Relaxed surfaces of Ta3Se6Hg2 (P3m1)

Miller indices refer to the conventional cell with roughly a = 3.4 Å, c = 25.0 Å. A slab's termination, or an adsorbate's site, needn't be the most stable one. Unless it was free, the lattice is the bulk crystal's, which may come from another functional.

A (0001) slab (2 Hg, 6 Se and 3 Ta atoms, net moment 2 μB), relaxed in r2SCAN+rVV10 with the first 5 atoms held:
11
Lattice="3.4444 0 0 -1.7222 2.983 0 0 0 36.6184" pbc="T T F"
Se 0 1.989 13.909
Ta 0 0 15.57
Se 0 1.989 17.247
Hg 0 0 20.284
Hg 1.722 0.994 22.961
Se 1.722 0.994 7.457
Ta 0 0 9.13
Se 1.722 0.994 10.792
Se 0 1.989 25.89
Ta 0 0 27.559
Se 0 1.989 29.226
